Relaxed point defects in Ag2O (Pn-3m)

Each is one defect in a periodic cell, named by the atoms that it adds and removes. Nearby atoms may have rearranged, and its site needn't be the most stable one. Unless it was free, the lattice is the bulk crystal's, which may come from another functional.

One Ag vacancy (Ag31O16, charge -1), relaxed in r2SCAN:
47
Lattice="9.5134 0 0 0 9.5134 0 0 0 9.5134" pbc="T T T"
Ag 4.749 0.008 0.005
Ag 2.308 2.305 0.003
Ag 7.1 2.39 0.014
O 1.06 1.066 1.038
O 5.93 1.194 1.219
O 1.204 5.941 1.173
O 5.974 5.984 1.151
Ag 2.298 0.025 2.288
Ag 0.025 2.307 2.288
Ag 7.177 4.757 2.33
Ag 4.747 7.183 2.336
Ag 4.747 2.389 2.401
Ag 2.378 4.769 2.384
Ag 0.005 7.104 2.382
Ag 7.104 9.502 2.409
O 8.373 3.535 3.521
O 3.521 8.375 3.527
O 3.563 3.59 3.587
O 8.318 8.297 3.56
Ag 7.19 2.332 4.747
Ag 9.505 9.504 4.744
Ag 4.761 0.003 4.754
Ag 2.364 2.398 4.761
Ag 0.002 4.765 4.758
Ag 4.753 4.763 4.767
Ag 7.137 7.112 4.751
Ag 2.33 7.19 4.761
O 1.178 1.196 5.93
O 5.945 5.937 5.947
O 6.001 1.142 5.979
O 1.145 5.995 5.992
Ag 2.394 0.01 7.098
Ag 9.498 2.393 7.112
Ag 7.129 4.744 7.135
Ag 4.756 7.137 7.127
Ag 4.772 2.33 7.171
Ag 2.338 4.765 7.177
Ag 9.493 7.22 7.229
Ag 7.221 9.496 7.224
O 3.539 3.53 8.35
O 8.305 3.556 8.326
O 3.571 8.334 8.304
O 8.457 8.46 8.48
Ag 9.512 4.747 9.506
Ag 4.757 4.757 9.507
Ag 2.406 7.121 9.496
Ag 7.208 7.215 9.507

One interstitial O atom (Ag32O17, charge -2), relaxed in r2SCAN:
49
Lattice="9.5134 0 0 0 9.5134 0 0 0 9.5134" pbc="T T T"
Ag 7.197 2.295 0.017
Ag 0.036 0.156 0.135
Ag 0.102 4.819 0.055
Ag 2.185 2.424 0.191
O 5.889 1.1 1.068
O 5.931 6.043 1.067
O 1.237 6.126 1.176
O 0.784 1.556 1.563
Ag 4.635 2.261 2.218
Ag 4.711 7.261 2.22
Ag 7.164 0.042 2.293
Ag 2.342 4.775 2.273
Ag 2.222 0.18 2.359
Ag 6.978 4.916 2.433
Ag 0.069 7.33 2.364
Ag 9.128 2.672 2.71
O 3.454 3.47 3.421
O 3.532 8.423 3.442
O 8.357 8.472 3.587
O 7.968 3.849 3.9
Ag 4.786 4.554 4.554
Ag 7.265 7.074 4.628
Ag 2.359 2.29 4.711
Ag 2.436 7.232 4.717
Ag 0.094 0.069 4.795
Ag 4.666 9.487 4.791
Ag 9.454 4.889 4.891
Ag 6.943 2.399 4.952
O 6.227 5.582 5.614
O 1.332 5.985 5.936
O 5.853 1.065 6.076
O 1.29 1.167 6.064
Ag 5.043 6.743 6.797
Ag 7.294 4.594 7.081
Ag 2.557 9.36 7.139
Ag 2.425 4.789 7.217
Ag 0.191 7.207 7.163
Ag 7.152 9.469 7.234
Ag 0.132 2.345 7.291
Ag 4.648 2.252 7.28
O 3.922 7.914 7.935
O 8.497 8.374 8.348
O 3.491 3.509 8.429
O 8.426 3.558 8.45
Ag 4.803 9.311 9.303
Ag 2.526 7.179 9.38
O 2.458 0.08 9.507
Ag 4.679 4.815 9.489
Ag 7.192 7.235 9.466

One interstitial O atom (Ag32O17, charge -1, atomic moments summing to 0.9 μB), loosely relaxed in r2SCAN:
49
Lattice="9.5134 0 0 0 9.5134 0 0 0 9.5134" pbc="T T T"
Ag 7.135 2.326 0.026
Ag 9.508 0.228 0.149
Ag 0.076 4.872 0.059
Ag 2.123 2.451 0.179
O 5.952 6.012 1.04
O 5.845 1.089 1.072
O 1.256 6.17 1.161
O 0.817 1.546 1.593
Ag 4.625 2.278 2.229
Ag 4.745 7.215 2.222
Ag 7.123 0.051 2.321
Ag 2.333 4.814 2.291
Ag 2.225 0.177 2.406
Ag 6.997 4.892 2.416
Ag 0.061 7.343 2.359
Ag 9.135 2.693 2.704
O 3.426 3.475 3.427
O 3.546 8.398 3.412
O 8.359 8.493 3.59
O 7.974 3.849 3.912
Ag 4.764 4.56 4.563
Ag 7.263 7.094 4.635
Ag 2.335 2.321 4.741
Ag 2.457 7.201 4.691
Ag 0.066 0.088 4.826
Ag 4.692 9.46 4.756
Ag 6.949 2.378 4.942
Ag 9.476 4.889 4.886
O 6.224 5.588 5.603
O 1.354 5.988 5.939
O 5.86 1.031 6.062
O 1.268 1.187 6.091
Ag 5.063 6.751 6.805
Ag 7.271 4.616 7.1
Ag 2.551 9.365 7.093
Ag 2.435 4.743 7.191
Ag 0.199 7.201 7.168
Ag 7.187 9.457 7.216
Ag 4.67 2.233 7.265
Ag 0.085 2.378 7.288
O 3.909 7.947 7.906
O 3.484 3.457 8.422
O 8.535 8.391 8.365
O 8.398 3.582 8.478
Ag 4.827 9.25 9.317
Ag 2.598 7.138 9.364
O 2.446 0.072 9.506
Ag 4.709 4.749 9.478
Ag 7.239 7.208 9.463

One interstitial Ag atom (Ag33O16, charge +1), relaxed in r2SCAN:
49
Lattice="9.5134 0 0 0 9.5134 0 0 0 9.5134" pbc="T T T"
Ag 7.085 2.415 0.053
Ag 0.003 4.872 0.063
Ag 9.188 0.25 0.233
Ag 2.149 2.719 0.239
O 5.847 1.145 1.116
O 5.946 6.004 1.059
O 1.241 6.12 1.15
O 0.939 1.459 1.436
Ag 4.71 7.238 2.179
Ag 4.587 2.308 2.275
Ag 0.072 7.354 2.332
Ag 7.069 0.077 2.401
Ag 2.32 4.857 2.379
Ag 7.014 4.886 2.425
Ag 9.249 2.616 2.626
Ag 2.149 0.26 2.696
O 3.532 8.402 3.421
O 3.432 3.527 3.491
O 8.351 8.474 3.57
O 8.072 3.788 3.816
Ag 4.784 4.615 4.608
Ag 7.252 7.095 4.642
Ag 2.454 7.135 4.651
Ag 4.778 9.467 4.68
Ag 2.334 2.401 4.824
Ag 0 0.076 4.857
Ag 6.995 2.402 4.901
Ag 9.475 4.875 4.873
O 6.166 5.69 5.698
O 1.342 5.975 5.943
O 5.905 1.049 6.014
O 1.268 1.158 6.084
Ag 2.64 9.283 6.8
Ag 4.991 6.866 6.886
Ag 7.266 4.631 7.089
Ag 2.458 4.691 7.11
Ag 7.232 9.45 7.128
Ag 4.688 2.205 7.233
Ag 0.22 7.208 7.179
Ag 0.106 2.332 7.332
O 3.833 8.075 8.07
O 3.528 3.467 8.392
O 8.496 8.375 8.361
O 8.386 3.566 8.455
Ag 2.626 6.82 9.28
Ag 5.089 9.281 9.274
Ag 7.249 7.137 9.449
Ag 2.375 0.01 9.501
Ag 4.795 4.706 9.458

O in place of one Ag atom (Ag31O17, charge +1), loosely relaxed in r2SCAN:
48
Lattice="9.5134 0 0 0 9.5134 0 0 0 9.5134" pbc="T T T"
Ag 9.483 4.847 0.115
Ag 4.984 4.957 0.095
Ag 7.223 7.112 0.06
Ag 7.019 2.424 0.161
O 1.155 1.453 0.691
O 1.225 6.04 1.234
O 5.794 1.183 1.26
O 6.043 6.112 1.457
Ag 2.162 0.115 2.026
Ag 9.406 2.422 2.097
Ag 4.525 2.284 2.443
Ag 2.291 4.739 2.425
Ag 0.002 7.196 2.428
Ag 4.646 7.298 2.425
Ag 6.99 9.502 2.457
Ag 7.151 4.762 2.576
O 3.256 8.498 3.407
O 8.339 3.384 3.596
O 8.275 8.351 3.593
O 3.378 3.493 3.651
Ag 4.517 0.015 4.717
Ag 7.193 7.022 4.749
Ag 2.217 7.194 4.657
Ag 7.159 2.15 4.77
Ag 0.029 4.581 4.795
Ag 4.736 4.596 4.769
Ag 2.213 2.299 4.866
Ag 9.422 9.488 4.875
O 5.922 0.955 5.934
O 6.039 5.748 5.888
O 1.222 5.857 5.911
O 1.088 1.117 6.12
Ag 4.947 2.345 7.111
Ag 2.588 4.817 7.064
Ag 4.87 6.982 7.087
Ag 9.468 6.969 7.113
Ag 7.125 9.264 7.131
Ag 2.384 9.356 7.113
Ag 7.2 4.702 7.238
Ag 9.431 2.263 7.363
O 3.968 3.79 8.228
O 3.679 8.216 8.244
O 8.386 8.182 8.306
O 8.332 3.542 8.525
O 0.53 0.845 9.06
Ag 2.715 2.62 9.386
Ag 2.456 7.111 9.486
Ag 4.716 9.482 9.497

O in place of one Ag atom (Ag31O17, charge -1), relaxed in r2SCAN:
48
Lattice="9.5134 0 0 0 9.5134 0 0 0 9.5134" pbc="T T T"
Ag 9.503 4.713 0.042
Ag 6.89 6.983 0.129
O 8.545 9.296 0.085
O 1.281 1.106 1.082
O 5.778 1.174 1.15
O 1.199 5.94 1.176
O 5.851 5.647 1.319
Ag 7.095 9.504 2.25
Ag 0.266 2.353 2.325
Ag 0.019 7.202 2.309
Ag 2.428 9.495 2.318
Ag 4.681 2.399 2.381
Ag 7.269 4.614 2.412
Ag 2.4 4.792 2.404
Ag 4.702 6.965 2.438
O 8.332 8.389 3.497
O 8.643 3.583 3.568
O 3.616 3.657 3.635
O 3.551 8.26 3.565
Ag 4.821 0.001 4.623
Ag 0.009 0.058 4.683
Ag 7.347 2.399 4.671
Ag 2.411 2.425 4.77
Ag 4.897 4.788 4.772
Ag 7.239 7.198 4.751
Ag 0.066 4.904 4.86
Ag 2.284 7.252 4.852
O 6.013 1.262 5.765
O 1.206 1.202 5.912
O 6.122 5.958 5.951
O 1.051 6.204 6.153
Ag 4.754 2.403 6.952
Ag 0.021 2.358 7.141
Ag 4.855 7.113 7.093
Ag 2.389 9.484 7.058
Ag 6.985 0.083 7.162
Ag 7.239 4.759 7.195
Ag 2.264 4.862 7.166
Ag 9.38 7.34 7.427
O 3.504 3.534 8.146
O 3.553 8.238 8.214
O 8.336 3.489 8.377
O 7.967 8.397 8.56
Ag 2.403 2.315 9.426
Ag 2.372 7.085 9.446
Ag 4.671 9.463 9.448
Ag 7.117 2.242 9.496
Ag 4.696 4.569 9.491

Ag in place of one O atom (Ag33O15, charge +1), relaxed in r2SCAN:
48
Lattice="9.5134 0 0 0 9.5134 0 0 0 9.5134" pbc="T T T"
Ag 4.642 4.678 0.009
Ag 2.348 7.489 0.028
Ag 7.635 2.278 0.089
Ag 1.997 2.296 0.41
O 5.92 5.92 1.083
O 6.272 1.142 1.188
O 1.172 6.246 1.21
Ag 2.947 0.241 1.942
Ag 0.263 0.414 2.141
Ag 4.919 2.367 2.185
Ag 0.131 3.098 2.229
Ag 2.396 4.9 2.219
Ag 4.769 7.106 2.34
Ag 7.009 4.805 2.447
Ag 9.353 7.103 2.533
Ag 7.054 9.336 2.562
O 3.583 3.548 3.244
O 3.579 8.342 3.496
O 8.168 3.662 3.722
O 8.032 8.032 3.845
Ag 2.276 2.267 4.259
Ag 4.635 4.575 4.728
Ag 2.46 7.109 4.732
Ag 9.309 9.323 4.844
Ag 4.731 9.476 4.794
Ag 6.991 2.444 4.901
Ag 9.442 4.806 4.884
Ag 6.837 6.834 5.038
O 1.174 1.127 5.618
O 1.288 5.923 5.977
O 5.83 1.184 6.067
O 5.662 5.594 6.224
Ag 2.442 0.081 6.901
Ag 0.18 2.365 6.961
Ag 0.042 7.114 7.134
Ag 7.164 4.582 7.248
Ag 2.365 4.678 7.25
Ag 7.105 9.484 7.172
Ag 4.596 2.329 7.292
Ag 4.628 7.069 7.258
O 8.65 3.559 8.296
O 8.404 8.353 8.325
O 3.607 8.567 8.281
O 3.335 3.385 8.555
Ag 0.434 0.264 8.964
Ag 4.985 0.094 9.438
Ag 7.167 7.117 9.439
Ag 0.166 4.905 9.488
